Relaxed crystal structures

Y2Ge5 (Pmmn), relaxed in r2SCAN:
{"group": "Pmmn", "origin": 2, "cell": {"a": 3.897, "b": 4.011, "c": 18.832}, "sites": [["Y", "2a", 0.25, 0.25, 0.1255], ["Y", "2b", 0.25, 0.75, 0.6865], ["Ge", "2a", 0.25, 0.25, 0.4356], ["Ge", "2a", 0.25, 0.25, 0.5667], ["Ge", "2a", 0.25, 0.25, 0.8232], ["Ge", "2b", 0.25, 0.75, 0.0038], ["Ge", "2b", 0.25, 0.75, 0.2611]]}

Pt5Ge (C2/m), relaxed in r2SCAN:
{"group": "C2/m", "cell": {"a": 5.582, "b": 7.629, "c": 8.688, "beta": 96.25}, "sites": [["Pt", "4g", 0, 0.1858, 0], ["Pt", "4i", 0.2554, 0, 0.5081], ["Pt", "4i", 0.3475, 0, 0.8542], ["Pt", "8j", 0.0313, 0.2409, 0.6743], ["Ge", "4i", 0.2259, 0, 0.2059]]}

Pt5Ge (C2/m), relaxed in r2SCAN:
{"group": "C2/m", "cell": {"a": 4.386, "b": 9.755, "c": 4.431, "beta": 103.19}, "sites": [["Ge", "2b", 0, 0.5, 0], ["Pt", "4g", 0, 0.1563, 0], ["Pt", "2c", 0, 0, 0.5], ["Pt", "4h", 0, 0.6648, 0.5]]}

Pt5Sn (C2/m), no spin, relaxed in r2SCAN:
{"group": "C2/m", "cell": {"a": 4.833, "b": 8.709, "c": 4.797, "beta": 108.21}, "sites": [["Sn", "2b", 0, 0.5, 0], ["Pt", "4g", 0, 0.1638, 0], ["Pt", "2c", 0, 0, 0.5], ["Pt", "4h", 0, 0.6682, 0.5]]}
